Relaxed structures from a DFT study of a Si dangling bond (backed by two Si and one O) near the interface of SiO2 on Si(001) under 1.5% biaxial tension

They can include metastable forms and reference structures, such as a clean host or a free molecule. Learned potentials proposed many of the starting structures, and made any amorphous part.

A periodic cell (H11O138Si266, charge +1), relaxed in HSE06:
415
Lattice="11.0519 11.0519 0 -11.0519 11.0519 0 0.5807 0.1501 29.684" pbc="T T T"
O -8.204 8.282 0.184
O 2.864 8.307 0.185
O -2.59 2.729 0.276
O -2.616 13.785 0.289
Si 1.694 7.218 0.621
Si -7.037 9.357 0.642
Si 3.984 9.446 0.641
Si 1.687 18.229 0.629
Si -1.747 9.25 0.735
Si 1.318 12.317 0.715
Si -6.687 15.186 0.678
Si 4.465 15.237 0.655
Si -1.494 3.829 0.822
Si -3.444 7.489 0.78
Si -3.706 12.638 0.767
Si 7.353 12.651 0.773
Si -3.424 18.571 0.754
Si -1.689 20.337 0.758
Si -1.482 14.847 0.862
Si -9.753 12.167 1.013
Si 2.877 5.536 1.885
Si 5.697 8.337 1.908
Si 2.876 16.542 1.87
Si -2.593 5.593 1.975
Si -5.359 8.286 1.951
Si 0.099 8.336 1.963
Si 2.866 11.06 1.981
Si -5.314 13.847 2.032
Si 5.761 13.863 2.048
Si -2.595 16.651 1.951
Si 0.11 19.358 1.988
Si -8.076 10.971 2.06
Si -2.63 11.006 2.07
Si 8.432 11.019 2.077
Si 0.077 2.731 2.169
Si 0.062 13.68 2.163
Si 1.553 4.175 3.337
Si -6.748 6.847 3.26
Si 4.323 6.889 3.25
Si 1.477 9.701 3.342
Si 4.296 12.447 3.301
Si 1.514 15.178 3.299
Si -3.964 4.22 3.376
Si -1.173 6.886 3.352
Si -4.092 9.704 3.377
Si 6.965 9.708 3.377
Si -6.726 12.456 3.352
Si -3.982 15.279 3.354
Si -1.191 17.924 3.364
Si 1.466 20.717 3.384
Si -1.272 12.325 3.486
Si 9.813 12.325 3.475
Si -8.124 8.253 4.635
Si 2.913 8.281 4.608
Si -2.605 2.786 4.705
Si -5.396 5.538 4.703
Si 0.173 5.521 4.716
Si -2.637 8.282 4.65
Si -5.406 11.074 4.746
Si 5.632 11.09 4.716
Si -8.14 13.824 4.68
Si -2.634 13.829 4.697
Si 2.907 13.819 4.656
Si -5.398 16.604 4.687
Si 0.176 16.55 4.699
Si -2.639 19.337 4.652
Si -10.897 11.013 4.798
Si 0.143 11.005 4.782
Si -1.212 4.136 6.049
Si -4.007 6.921 6.029
Si 1.564 6.914 6.017
Si -6.794 9.658 6.026
Si 4.256 9.667 6.008
Si 1.528 12.44 6.033
Si 7.044 12.457 6.036
Si -6.762 15.212 6.029
Si -1.225 15.18 6.034
Si 4.28 15.196 6.023
Si 1.547 17.948 6.02
Si -4.008 17.974 6.028
Si -1.269 9.631 6.057
Si -9.517 12.445 6.053
Si -4.013 12.466 6.056
Si -1.273 20.685 6.06
Si 0.149 2.757 7.404
Si -2.62 5.521 7.359
Si 2.916 5.535 7.386
Si -5.394 8.3 7.377
Si 0.143 8.262 7.364
Si 5.652 8.307 7.365
Si -8.158 11.044 7.378
Si 2.891 11.047 7.365
Si -2.63 11.057 7.384
Si 8.418 11.059 7.383
Si -5.391 13.836 7.383
Si 0.146 13.804 7.389
Si 5.667 13.833 7.372
Si -2.619 16.571 7.352
Si 2.917 16.579 7.385
Si 0.142 19.313 7.364
Si 1.537 4.141 8.725
Si -1.23 6.883 8.702
Si 4.293 6.922 8.734
Si -4.027 9.691 8.724
Si 1.505 9.664 8.703
Si 7.021 9.689 8.72
Si -6.777 12.446 8.694
Si -1.245 12.429 8.739
Si 4.278 12.441 8.683
Si 9.803 12.429 8.742
Si -3.994 15.207 8.717
Si 1.53 15.188 8.718
Si 7.056 15.204 8.716
Si -1.234 17.934 8.7
Si 4.291 17.969 8.736
Si 1.502 20.713 8.708
Si -2.63 8.27 10.014
Si 5.632 11.092 10.048
Si 0.144 16.558 10.05
Si -2.633 19.322 10.012
Si 0.144 5.506 10.054
Si 2.886 8.307 10.066
Si 0.141 11.033 10.066
Si -5.418 11.093 10.051
Si -8.128 13.814 10.064
Si -2.633 13.823 10.081
Si 2.926 13.813 10.055
Si 8.417 13.823 10.084
Si -5.363 16.586 10.065
Si 5.689 16.583 10.066
Si 2.887 19.357 10.068
Si 0.138 22.085 10.069
Si -1.232 4.149 11.418
Si -3.982 6.913 11.404
Si 1.526 6.877 11.392
Si 7.069 6.914 11.406
Si -1.271 9.632 11.364
Si 9.777 9.631 11.365
Si -6.801 9.732 11.396
Si 4.251 9.73 11.395
Si -9.505 12.418 11.388
Si 1.551 12.417 11.384
Si -4.066 12.471 11.418
Si 6.984 12.469 11.417
Si -6.734 15.2 11.406
Si -1.231 15.202 11.416
Si 4.315 15.197 11.404
Si 1.524 17.928 11.391
Si 0.176 2.743 12.701
Si 2.955 5.528 12.739
Si 0.084 8.213 12.698
Si -5.395 8.341 12.664
Si 5.656 8.34 12.666
Si -2.705 11.004 12.653
Si 8.345 11.003 12.655
Si 0.178 13.795 12.697
Si 2.954 16.58 12.737
Si 0.083 19.265 12.698
Si -2.605 5.534 12.782
Si -8.159 11.084 12.814
Si 2.894 11.083 12.813
Si -5.401 13.867 12.846
Si 5.649 13.866 12.844
Si -2.605 16.586 12.781
Si -1.296 12.382 13.884
Si 9.753 12.381 13.887
Si 1.583 4.112 14.05
Si 4.334 6.991 14.037
Si 1.46 9.578 13.988
Si 1.583 15.165 14.047
Si 4.334 18.044 14.033
Si 1.458 20.631 13.989
Si -4.064 9.669 14.071
Si 6.986 9.668 14.073
Si -1.241 6.891 14.17
Si -6.787 12.489 14.227
Si 4.265 12.487 14.226
Si -3.978 15.27 14.187
Si 7.073 15.27 14.186
Si -1.241 17.943 14.17
Si -0.014 10.918 15.208
Si 11.036 10.918 15.21
Si -2.526 13.759 15.333
Si 8.522 13.759 15.334
Si 0.225 5.456 15.404
Si 2.86 8.283 15.363
Si 0.225 16.508 15.404
Si 2.861 19.336 15.361
Si -5.225 5.843 15.473
Si 5.827 5.84 15.477
Si -2.684 8.317 15.45
Si 8.366 8.315 15.451
Si -5.375 11.066 15.489
Si 5.675 11.064 15.492
Si 3.074 3.029 15.585
Si 3.076 14.082 15.577
O 1.039 0.894 15.928
O 1.044 11.948 15.919
Si -0.783 3.69 16.578
Si -0.779 14.741 16.578
Si 4.255 4.708 16.686
Si 1.806 6.641 16.709
Si -6.953 9.757 16.687
Si 4.098 9.754 16.691
Si -1.54 9.907 16.692
Si 9.51 9.905 16.692
Si -3.659 12.223 16.709
Si 7.391 12.221 16.711
Si 4.255 15.762 16.678
Si 1.807 17.695 16.707
Si 0.821 2.042 17.048
O 2.336 2.639 17.047
Si -4.046 7.235 17.047
Si 7.005 7.234 17.049
Si 0.828 13.094 17.042
O 2.342 13.693 17.041
O 3.038 5.685 17.236
O -2.584 11.077 17.214
O 8.467 11.075 17.216
O 3.038 16.737 17.232
H -7.858 10.686 17.419
H 3.193 10.683 17.424
H -1.205 4.085 17.937
O -5.965 15.115 17.932
H -1.202 15.133 17.938
O 5.087 15.113 17.92
O 1.023 7.285 17.987
O -0.931 9.11 17.99
O -4.185 13.124 17.967
O 6.866 13.121 17.97
O 1.026 18.338 17.986
O -0.93 20.161 17.99
Si -5.566 8.664 18.175
Si 5.487 8.662 18.179
O 0.319 1.27 18.375
O 0.335 12.316 18.369
Si -4.646 14.521 18.645
Si 6.403 14.52 18.641
O -3.42 4.541 18.662
O -1.4 6.564 18.737
Si -0.322 7.79 18.722
O -3.417 15.595 18.665
O -1.397 17.612 18.73
Si -0.321 18.84 18.719
Si -2.97 6.103 18.908
Si -2.967 17.157 18.908
O -4.962 9.953 19.015
O 6.09 9.954 19.015
O -6.157 7.642 19.323
O 4.904 7.64 19.332
Si 0.065 1.241 19.965
Si 0.072 12.289 19.956
O -5.101 14.193 20.145
O 5.935 14.196 20.137
O 0.111 8.27 20.204
O 0.105 19.316 20.206
O -1.523 12.22 20.3
O 9.525 12.242 20.323
O 0.75 2.581 20.525
O -3.234 6.363 20.503
Si -5.253 10.528 20.508
Si 5.785 10.539 20.5
O -10.351 10.906 20.537
O 0.719 10.911 20.536
O 4.817 11.83 20.549
O 0.734 13.639 20.521
O -3.225 17.422 20.503
O -6.208 11.827 20.574
O -7.689 13.961 20.776
O 3.343 13.972 20.763
Si -6.365 7.788 20.928
Si 4.697 7.791 20.937
Si -6.206 13.39 21
Si 4.823 13.392 20.982
O 1.757 4.977 21.137
O -3.831 10.98 21.104
O 7.199 11.017 21.099
O 1.737 16.04 21.129
Si 0.057 9.57 21.169
O 3.162 18.398 21.246
Si 0.028 20.619 21.162
Si 1.908 3.352 21.339
O 3.177 7.336 21.26
O -6.004 9.328 21.318
O 5.045 9.338 21.318
Si 1.89 14.416 21.334
O 9.512 9.874 21.437
Si -2.289 11.291 21.397
Si 8.745 11.297 21.398
O -1.505 9.88 21.474
O -5.401 6.818 21.781
O 5.67 6.834 21.796
Si -3.925 6.191 21.962
Si -3.909 17.249 21.966
Si 2.428 17.191 22.04
Si 2.445 6.127 22.051
O -4 4.636 22.439
O -3.984 15.692 22.434
O 0.821 9.238 22.546
O -5.716 13.615 22.529
O 5.312 13.607 22.511
O 0.763 20.298 22.557
O 8.841 12.018 22.83
O -2.199 12.053 22.808
O 1.674 2.887 22.863
O 3.585 5.322 22.872
O 1.659 13.956 22.859
O 3.566 16.39 22.864
O 1.402 6.75 23.113
O -3.169 7.035 23.124
O 1.389 17.818 23.104
O -3.144 18.076 23.135
Si -4.74 14.596 23.369
Si 6.282 14.587 23.359
H 2.131 3.336 23.578
H 2.09 14.422 23.579
Si 0.714 8.098 23.681
Si 0.699 19.155 23.691
O -0.822 7.777 23.995
O -0.816 18.804 24.061
O 7.284 13.629 24.194
O -3.729 13.651 24.207
Si -2.833 12.301 24.258
Si 8.182 12.282 24.266
Si 4.028 5.178 24.403
Si -2.289 7.338 24.447
O -5.63 15.429 24.439
O 5.382 15.413 24.423
Si 4.003 16.24 24.396
Si -2.292 18.361 24.48
O -3.718 10.986 24.675
O 7.31 10.963 24.696
O 1.416 8.609 25.032
O 1.428 19.686 25.023
O 2.834 4.29 25.063
O 4.181 6.638 25.059
O 2.787 15.382 25.055
O 4.186 17.697 25.055
O -2.181 5.956 25.304
O -1.584 12.555 25.257
O 9.42 12.566 25.274
O -2.205 16.977 25.336
O 8.139 8.526 25.379
O -2.899 8.552 25.358
O -5.425 8.893 25.435
H -8.104 10.633 25.389
O 5.614 8.874 25.506
H 2.898 10.615 25.488
Si -4.018 9.702 25.631
Si 7.027 9.68 25.664
O 0.759 2.798 25.809
O 0.803 13.799 25.887
Si -6.352 7.743 26.126
Si -8.776 9.522 26.071
Si 2.228 9.478 26.127
Si 4.676 7.712 26.164
Si -0.716 2.32 26.321
Si 2.047 3.639 26.309
Si 2.071 14.699 26.332
Si -0.691 13.322 26.356
O -1.502 3.695 26.708
Si -1.923 5.271 26.742
O -7.649 8.524 26.725
O -1.489 14.702 26.724
O 3.368 8.473 26.758
Si -1.955 16.264 26.767
O 3.198 13.783 27.042
O -4.075 10.363 27.124
O -7.971 13.705 27.069
O 5.438 15.236 27.148
O -5.516 6.886 27.239
O 1.197 10.069 27.242
O 7.019 10.343 27.155
O -5.728 15.161 27.203
O 1.275 21.222 27.191
O 1.627 4.854 27.276
O 5.496 6.816 27.262
O 1.611 15.905 27.293
O -0.42 1.236 27.512
O -0.714 6.103 27.47
O -0.448 12.214 27.533
O 5.427 12.524 27.485
O -0.765 17.11 27.515
O -3.306 5.4 27.568
O -5.736 12.484 27.581
O -3.367 16.345 27.559
Si 4.655 13.929 27.722
Si -6.535 13.875 27.788
Si -4.954 16.462 27.82
Si 6.155 16.544 27.808
Si 0.219 10.899 28.234
Si 11.391 11.024 28.185
Si -4.839 11.28 28.215
Si 6.234 11.301 28.201
Si 0.605 5.598 28.271
Si 0.576 16.62 28.296
O -0.898 9.88 28.85
O 10.367 10.029 28.944
O 1.441 6.771 29.008
H -3.169 7.388 29.038
O -5.83 10.295 29.043
O 5.193 10.361 29.016
O 1.401 17.815 29.025
H -3.134 18.458 29.008
O -3.746 12.005 29.156
O 7.319 12.007 29.171
O 0.067 4.49 29.316
O 4.476 14.246 29.303
O 0.071 15.509 29.344
O -9.747 11.666 29.361
H 2.472 13.382 29.413
O -6.83 14.215 29.362
O -5.224 16.366 29.422
O 5.882 16.468 29.412
O 1.023 11.37 29.553

A periodic cell (H11O138Si266, net moment 1 μB), relaxed in HSE06:
415
Lattice="11.0519 11.0519 0 -11.0519 11.0519 0 0.5807 0.1501 29.684" pbc="T T T"
O -8.192 8.3 0.192
O 2.864 8.312 0.189
O -2.594 2.738 0.29
O -2.607 13.791 0.295
Si 1.701 7.214 0.629
Si 3.989 9.444 0.65
Si 1.7 18.252 0.636
Si -1.747 9.248 0.744
Si -7.059 9.419 0.665
Si 1.323 12.321 0.723
Si -6.631 15.22 0.666
Si 4.471 15.24 0.661
Si -3.45 7.49 0.796
Si -9.591 12.376 0.757
Si -3.701 12.648 0.78
Si 7.364 12.651 0.785
Si -3.424 18.574 0.775
Si -1.695 20.336 0.763
Si -1.47 3.812 0.857
Si -1.481 14.859 0.873
Si 2.881 5.522 1.878
Si -5.369 8.312 1.946
Si 5.694 8.335 1.924
Si 2.885 16.555 1.872
Si -2.59 5.587 1.981
Si 0.099 8.331 1.97
Si -8.163 11.024 2.027
Si 2.868 11.061 1.988
Si -5.308 13.854 2.046
Si -2.596 16.654 1.969
Si 0.116 19.373 1.993
Si 0.098 2.651 2.138
Si -2.627 11.008 2.078
Si 8.44 11.022 2.091
Si 5.765 13.864 2.054
Si 0.066 13.688 2.167
Si 1.527 4.147 3.302
Si -6.745 6.862 3.266
Si 4.316 6.882 3.251
Si 1.478 9.699 3.346
Si -6.748 12.44 3.322
Si 4.299 12.45 3.307
Si 1.521 15.187 3.3
Si -3.963 4.221 3.387
Si -1.177 6.883 3.359
Si -9.562 9.678 3.375
Si -4.093 9.706 3.383
Si 6.966 9.713 3.38
Si -3.978 15.278 3.368
Si -1.182 17.933 3.364
Si -1.268 12.33 3.49
Si 9.811 12.347 3.479
Si -8.139 8.254 4.636
Si 2.91 8.276 4.612
Si -2.614 2.775 4.714
Si -5.398 5.543 4.702
Si 0.179 5.507 4.703
Si -2.637 8.285 4.653
Si -5.418 11.083 4.735
Si 5.631 11.091 4.723
Si -8.142 13.825 4.658
Si -2.631 13.828 4.707
Si 2.908 13.823 4.659
Si -5.401 16.603 4.693
Si 0.178 16.555 4.702
Si -2.636 19.34 4.654
Si 0.144 11.007 4.784
Si 0.152 22.063 4.783
Si -1.215 4.134 6.043
Si -4.007 6.923 6.031
Si 1.557 6.906 6.013
Si -6.797 9.658 6.018
Si 4.253 9.666 6.009
Si -9.519 12.445 6.038
Si 1.529 12.442 6.035
Si 7.035 12.461 6.048
Si -6.771 15.206 6.022
Si -1.221 15.181 6.037
Si 4.28 15.2 6.027
Si 1.553 17.945 6.027
Si -4.008 17.976 6.027
Si -1.27 9.633 6.059
Si -4.019 12.461 6.053
Si -1.268 20.69 6.057
Si 0.15 2.755 7.395
Si -2.618 5.52 7.356
Si 2.914 5.532 7.383
Si -5.397 8.303 7.373
Si 0.142 8.26 7.362
Si 5.652 8.307 7.366
Si -8.161 11.046 7.369
Si 2.89 11.047 7.367
Si -2.634 11.058 7.384
Si 8.416 11.058 7.383
Si -5.395 13.837 7.379
Si 0.146 13.805 7.393
Si 5.659 13.833 7.38
Si -2.619 16.572 7.352
Si 2.913 16.576 7.392
Si 0.14 19.313 7.363
Si 1.534 4.139 8.721
Si -1.232 6.883 8.701
Si 4.291 6.921 8.731
Si -4.029 9.69 8.723
Si 1.502 9.663 8.702
Si 7.021 9.689 8.721
Si -6.78 12.444 8.69
Si -1.248 12.429 8.739
Si 4.272 12.442 8.689
Si 9.804 12.43 8.738
Si -3.997 15.206 8.714
Si 1.53 15.185 8.724
Si 7.055 15.205 8.715
Si -1.235 17.935 8.7
Si 4.291 17.969 8.735
Si 1.501 20.715 8.703
Si -2.632 8.27 10.014
Si -5.42 11.093 10.049
Si 5.631 11.091 10.049
Si -2.634 19.321 10.012
Si 0.142 5.506 10.051
Si 2.885 8.306 10.064
Si 0.138 11.032 10.066
Si -8.129 13.813 10.06
Si -2.635 13.823 10.08
Si 2.922 13.81 10.062
Si 8.416 13.823 10.081
Si -5.364 16.586 10.063
Si 0.141 16.558 10.051
Si 5.688 16.584 10.065
Si 2.885 19.358 10.065
Si 0.137 22.085 10.065
Si -1.233 4.149 11.416
Si -3.984 6.913 11.405
Si 1.524 6.877 11.39
Si 7.067 6.913 11.405
Si -1.273 9.632 11.364
Si 9.777 9.632 11.363
Si -6.802 9.731 11.394
Si 4.249 9.73 11.394
Si -9.506 12.417 11.385
Si 1.546 12.415 11.387
Si -4.068 12.47 11.416
Si 6.983 12.469 11.416
Si -6.736 15.199 11.403
Si -1.234 15.201 11.416
Si 4.314 15.197 11.404
Si 1.523 17.929 11.39
Si 0.174 2.743 12.698
Si 2.953 5.528 12.736
Si 0.083 8.213 12.697
Si -5.397 8.341 12.663
Si 5.654 8.34 12.665
Si -2.707 11.003 12.653
Si 8.344 11.003 12.653
Si 0.174 13.794 12.698
Si 2.953 16.58 12.736
Si 0.082 19.266 12.697
Si -2.607 5.533 12.781
Si -8.16 11.084 12.812
Si 2.892 11.081 12.814
Si -5.403 13.867 12.843
Si 5.648 13.866 12.844
Si -2.607 16.585 12.781
Si -1.299 12.381 13.886
Si 9.753 12.381 13.885
Si 1.582 4.113 14.046
Si 4.332 6.991 14.035
Si 1.457 9.577 13.989
Si 1.581 15.165 14.046
Si 4.332 18.044 14.033
Si 1.457 20.631 13.987
Si -4.066 9.669 14.071
Si 6.984 9.668 14.071
Si -1.242 6.891 14.168
Si -6.789 12.488 14.224
Si 4.263 12.487 14.225
Si -3.98 15.269 14.186
Si 7.071 15.269 14.185
Si -1.242 17.943 14.168
Si -0.016 10.917 15.209
Si 11.035 10.918 15.208
Si -2.529 13.758 15.334
Si 8.521 13.758 15.333
Si 0.223 5.456 15.402
Si -2.686 8.315 15.45
Si 2.858 8.281 15.362
Si 8.365 8.315 15.449
Si 0.223 16.508 15.403
Si 2.859 19.336 15.361
Si -5.227 5.842 15.473
Si 5.825 5.84 15.475
Si -5.377 11.066 15.489
Si 5.674 11.064 15.49
Si 3.074 3.03 15.579
Si 3.074 14.081 15.578
O 1.039 0.892 15.929
O 1.041 11.945 15.925
Si -0.783 3.69 16.576
Si -0.782 14.741 16.577
Si 4.254 4.708 16.682
Si 1.804 6.64 16.708
Si -6.954 9.756 16.688
Si 4.097 9.752 16.689
Si -1.542 9.905 16.692
Si 9.508 9.905 16.689
Si -3.661 12.221 16.71
Si 7.39 12.221 16.709
Si 4.253 15.761 16.678
Si 1.806 17.694 16.706
Si 0.823 2.044 17.044
O 2.338 2.64 17.043
Si -4.047 7.233 17.047
Si 7.005 7.232 17.047
Si 0.824 13.095 17.043
O 2.339 13.692 17.043
O 3.036 5.684 17.236
O -2.586 11.075 17.216
O 8.466 11.076 17.215
O 3.036 16.737 17.233
H -7.858 10.684 17.424
H 3.193 10.68 17.426
H -1.202 4.083 17.936
O -5.967 15.113 17.928
H -1.201 15.133 17.937
O 5.084 15.113 17.923
O 1.021 7.283 17.987
O -0.933 9.108 17.991
O -4.187 13.121 17.97
O 6.863 13.12 17.969
O 1.024 18.338 17.986
O -0.932 20.161 17.988
Si -5.564 8.662 18.174
Si 5.486 8.658 18.174
O 0.325 1.276 18.375
O 0.328 12.322 18.373
Si -4.649 14.519 18.643
Si 6.401 14.518 18.641
O -3.421 4.539 18.663
O -1.402 6.561 18.738
Si -0.324 7.788 18.721
O -3.42 15.592 18.664
O -1.399 17.612 18.731
Si -0.323 18.841 18.718
Si -2.972 6.102 18.909
Si -2.969 17.155 18.908
O 6.091 9.949 19.011
O -4.958 9.95 19.016
O -6.153 7.641 19.326
O 4.903 7.637 19.33
Si 0.07 1.243 19.963
Si 0.069 12.289 19.96
O -5.108 14.195 20.142
O 5.935 14.194 20.138
O 0.109 8.267 20.205
O 0.105 19.319 20.202
O -1.524 12.224 20.31
O 9.529 12.239 20.317
O 0.75 2.582 20.531
O -3.234 6.359 20.504
Si -5.254 10.529 20.506
Si 5.792 10.532 20.498
O -10.344 10.908 20.531
O 0.714 10.906 20.533
O 0.738 13.633 20.53
O -3.225 17.416 20.504
O -6.212 11.826 20.564
O 4.826 11.824 20.551
O -7.692 13.96 20.784
O 3.347 13.957 20.774
Si -6.362 7.787 20.93
Si 4.698 7.787 20.934
Si -6.208 13.387 20.999
Si 4.83 13.385 20.988
O 1.755 4.98 21.138
O -3.835 10.987 21.105
O 7.209 11.004 21.092
O 1.75 16.033 21.121
Si 0.051 9.567 21.168
O 3.165 18.394 21.246
Si 0.038 20.621 21.162
Si 1.906 3.356 21.348
O 3.175 7.338 21.256
O -6.005 9.33 21.317
O 5.05 9.332 21.317
Si 1.896 14.41 21.34
O 9.525 9.879 21.448
Si -2.292 11.291 21.403
Si 8.752 11.298 21.397
O -1.512 9.876 21.466
O -5.396 6.822 21.786
O 5.669 6.826 21.791
Si -3.922 6.19 21.966
Si -3.91 17.243 21.967
Si 2.43 17.186 22.037
Si 2.443 6.131 22.052
O -4.002 4.635 22.441
O -3.986 15.686 22.434
O 0.812 9.242 22.547
O -5.71 13.602 22.525
O 5.324 13.598 22.515
O 0.787 20.298 22.547
O -2.199 12.041 22.818
O 8.837 12.033 22.82
O 1.669 2.898 22.872
O 3.582 5.33 22.873
O 1.658 13.963 22.868
O 3.567 16.391 22.868
O 1.397 6.756 23.109
O -3.16 7.03 23.126
O 1.374 17.807 23.085
O -3.147 18.073 23.133
Si -4.743 14.589 23.37
Si 6.286 14.584 23.365
H 2.104 3.36 23.593
H 2.084 14.433 23.589
Si 0.712 8.102 23.686
Si 0.706 19.152 23.68
O -0.821 7.781 24.005
O -0.819 18.828 24.034
O -3.73 13.645 24.208
O 7.292 13.634 24.203
Si -2.831 12.297 24.27
Si 8.2 12.292 24.268
Si 4.024 5.185 24.406
O -5.643 15.419 24.429
O 5.379 15.407 24.423
Si 4.005 16.243 24.401
Si -2.286 7.33 24.456
Si -2.284 18.367 24.472
O -3.709 10.982 24.694
O 7.335 10.97 24.701
O 1.424 8.615 25.029
O 1.449 19.658 25.007
O 2.817 4.317 25.065
O 4.2 6.646 25.055
O 2.785 15.39 25.06
O 4.199 17.7 25.054
O -2.173 5.945 25.303
O -1.578 12.564 25.26
O 9.451 12.582 25.252
O -2.171 16.981 25.32
O -2.902 8.541 25.365
O 8.142 8.524 25.377
H -8.126 10.623 25.421
O -5.425 8.898 25.455
O 5.62 8.894 25.49
H 2.898 10.623 25.489
Si -4.013 9.697 25.652
Si 7.039 9.687 25.666
O 0.789 2.782 25.85
O 0.814 13.799 25.895
Si -6.352 7.742 26.14
Si -8.796 9.501 26.087
Si 2.233 9.483 26.13
Si 4.692 7.727 26.156
Si -0.697 2.305 26.337
Si 2.073 3.641 26.331
Si 2.087 14.694 26.343
Si -0.682 13.327 26.363
O -1.487 3.686 26.71
Si -1.906 5.261 26.745
O -7.657 8.507 26.733
O 3.379 8.481 26.75
O -1.475 14.712 26.723
Si -1.917 16.282 26.759
O -7.895 13.732 27.046
O 3.222 13.773 27.03
O -4.052 10.351 27.145
O 5.458 15.231 27.149
O -5.509 6.878 27.241
O 1.2 10.07 27.243
O 7.025 10.342 27.159
O -5.653 15.197 27.166
O 1.215 21.165 27.177
O 1.649 4.843 27.308
O 5.529 6.847 27.25
O 1.643 15.888 27.323
O -0.443 1.2 27.508
O -0.691 6.098 27.453
O -0.444 12.215 27.535
O -5.667 12.504 27.534
O 5.441 12.52 27.491
O -0.715 17.122 27.487
O -3.291 5.4 27.568
O -3.32 16.396 27.558
Si 4.672 13.926 27.726
Si -6.452 13.903 27.754
Si -4.909 16.499 27.815
Si 6.171 16.54 27.814
Si 0.223 10.9 28.241
Si 11.363 10.983 28.204
Si -4.823 11.29 28.221
Si 6.246 11.298 28.213
Si 0.613 5.594 28.286
Si 0.603 16.629 28.305
O -0.891 9.882 28.857
O 10.298 9.984 28.921
O 1.443 6.78 29.011
H -3.163 7.392 29.05
O -5.835 10.329 29.045
O 5.203 10.357 29.024
O 1.428 17.823 29.024
H -3.135 18.461 29.03
O -3.73 12.011 29.166
O 7.328 12.007 29.179
O 0.051 4.507 29.329
O -6.694 14.253 29.319
O 4.481 14.252 29.302
O -9.797 11.564 29.375
H 2.48 13.386 29.422
O 0.064 15.535 29.353
O -5.175 16.417 29.417
O 5.896 16.463 29.415
O 1.033 11.376 29.552
